Relaxed surfaces of HgSe (P63mc)

Miller indices refer to the conventional cell with roughly a = 4.3 Å, c = 7.1 Å. A slab's termination, or an adsorbate's site, needn't be the most stable one. Unless it was free, the lattice is the bulk crystal's, which may come from another functional.

A (11-20) slab (14 Hg and 14 Se atoms), relaxed in PBEsol:
28
Lattice="7.0875 0 0 0 7.5115 0 0 0 27.1503" pbc="T T F"
Se 2.638 1.352 6.914
Se 6.182 6.16 6.914
Hg 0.221 0.841 7.636
Hg 3.765 6.671 7.636
Hg 3.488 2.435 9.141
Hg 7.032 5.076 9.141
Se 6.162 2.53 9.271
Se 2.618 4.982 9.271
Hg 7.044 1.231 11.424
Se 2.629 1.275 11.393
Se 6.172 6.236 11.393
Hg 3.5 6.281 11.424
Hg 3.512 2.507 13.575
Se 6.172 2.5 13.575
Se 2.628 5.011 13.575
Hg 7.056 5.005 13.575
Hg 7.044 1.231 15.726
Hg 3.5 6.281 15.726
Se 2.629 1.275 15.757
Se 6.172 6.236 15.757
Se 6.162 2.53 17.88
Se 2.618 4.982 17.88
Hg 3.488 2.435 18.009
Hg 7.032 5.076 18.009
Hg 0.221 0.841 19.514
Hg 3.765 6.671 19.514
Se 2.638 1.352 20.236
Se 6.182 6.16 20.236

A (21-30) slab (16 Hg and 16 Se atoms), relaxed in PBEsol:
32
Lattice="7.0875 0 0 0 11.474 0 0 0 24.5499" pbc="T T F"
Se 2.652 9.13 6.94
Se 6.165 6.44 7.458
Hg 0.256 8.703 7.72
Hg 3.75 7.109 8.062
Se 2.689 1.717 8.23
Hg 3.294 10.744 8.933
Se 6.067 10.621 9.012
Hg 0.309 1.375 9.062
Hg 7.066 5.755 9.82
Se 2.638 5.663 9.935
Hg 3.486 3.076 10.289
Se 6.16 3.272 10.374
Se 2.606 9.83 11.324
Hg 7.013 9.773 11.374
Hg 3.481 7.345 11.796
Se 6.162 7.31 11.82
Se 2.619 2.525 12.73
Hg 7.024 2.489 12.754
Se 6.149 0.005 13.226
Hg 3.469 0.062 13.176
Se 2.616 6.563 14.176
Hg 7.03 6.759 14.261
Se 6.181 4.172 14.615
Hg 3.523 4.08 14.73
Hg 3.853 8.46 15.488
Se 2.523 10.688 15.538
Hg 6.838 10.565 15.617
Se 6.233 8.118 16.32
Hg 0.207 2.725 16.488
Hg 3.8 1.132 16.83
Se 2.622 3.395 17.092
Se 6.196 0.705 17.61

A (10-10) slab (8 Hg and 8 Se atoms), relaxed in PBEsol:
16
Lattice="4.3368 0 0 0 7.0875 0 0 0 26.6591" pbc="T T F"
Se 2.168 2.738 6.853
Hg 2.168 0.354 7.723
Hg 0 3.326 8.211
Se 0 6.107 8.359
Se 0 2.625 10.783
Hg 0 7.033 10.869
Hg 2.168 3.535 11.998
Se 2.168 6.19 12.135
Se 2.168 2.646 14.524
Hg 2.168 7.079 14.661
Hg 0 3.49 15.79
Se 0 6.169 15.876
Se 0 2.564 18.3
Hg 0 6.87 18.448
Hg 2.168 3.898 18.936
Se 2.168 6.281 19.806

A (10-12) slab (24 Hg and 24 Se atoms), relaxed in PBEsol with the first 22 atoms held:
48
Lattice="8.6735 0 0 0 10.3274 0 0 0 29.605" pbc="T T F"
Hg 0 1.219 11.366
Hg 4.337 1.219 11.366
Se 2.168 10.033 11.586
Se 6.505 10.033 11.586
Hg 0 5.472 12.225
Hg 4.337 5.472 12.225
Se 0 3.048 13.304
Se 4.337 3.048 13.304
Hg 2.168 8.815 13.943
Hg 6.505 8.815 13.943
Se 0 7.301 14.163
Se 4.337 7.301 14.163
Hg 2.168 2.741 14.802
Hg 6.505 2.741 14.802
Se 2.168 0.317 15.882
Se 6.505 0.317 15.882
Hg 0 6.083 16.521
Hg 4.337 6.083 16.521
Se 2.168 4.57 16.741
Se 6.505 4.57 16.741
Hg 0 0.009 17.38
Hg 4.337 0.009 17.38
Se 4.337 8.782 7.85
Se 0 8.319 8.035
Hg 0 0.414 8.295
Se 4.337 2.068 8.783
Se 0 2.76 9.061
Hg 2.36 8.421 9.353
Hg 6.313 8.421 9.353
Hg 2.594 3.764 9.488
Hg 6.079 3.764 9.488
Se 2.161 5.931 10.722
Se 6.512 5.931 10.722
Se 0 7.905 18.489
Se 4.337 7.915 18.453
Se 0 1.971 19.223
Hg 2.24 3.473 19.174
Hg 6.433 3.473 19.174
Se 4.337 1.845 19.303
Hg 2.202 7.655 20.038
Hg 6.471 7.655 20.038
Hg 0 0.195 21.103
Hg 4.337 0.074 21.245
Se 2.443 5.2 21.169
Se 6.231 5.2 21.169
Hg 0 5.191 21.282
Se 2.12 9.378 22.056
Se 6.554 9.378 22.056
